Relaxed surfaces of CrSeBr (P-3m1)

Miller indices refer to the conventional cell with roughly a = 3.6 Å, c = 12.0 Å. A slab's termination, or an adsorbate's site, needn't be the most stable one. Unless it was free, the lattice is the bulk crystal's, which may come from another functional.

A (0001) slab (2 Br, 2 Cr and 2 Se atoms, net moment 6 μB), relaxed in r2SCAN+rVV10:
6
Lattice="3.6056 0 0 -1.8028 3.1225 0 0 0 23.2584" pbc="T T F"
Br 0 2.082 7.14
Cr 0 0 8.737
Se 1.803 1.041 10.072
Se 0 2.082 13.186
Cr 0 0 14.521
Br 1.803 1.041 16.118

A (0001) slab (2 Br, 2 Cr and 2 Se atoms, net moment 6 μB), relaxed in r2SCAN+rVV10:
6
Lattice="3.6056 0 0 -1.8028 3.1225 0 0 0 23.4157" pbc="T T F"
Se 0 2.082 7.127
Cr 0 0 8.463
Br 1.803 1.041 10.062
Br 0 2.082 13.354
Cr 0 0 14.952
Se 1.803 1.041 16.289
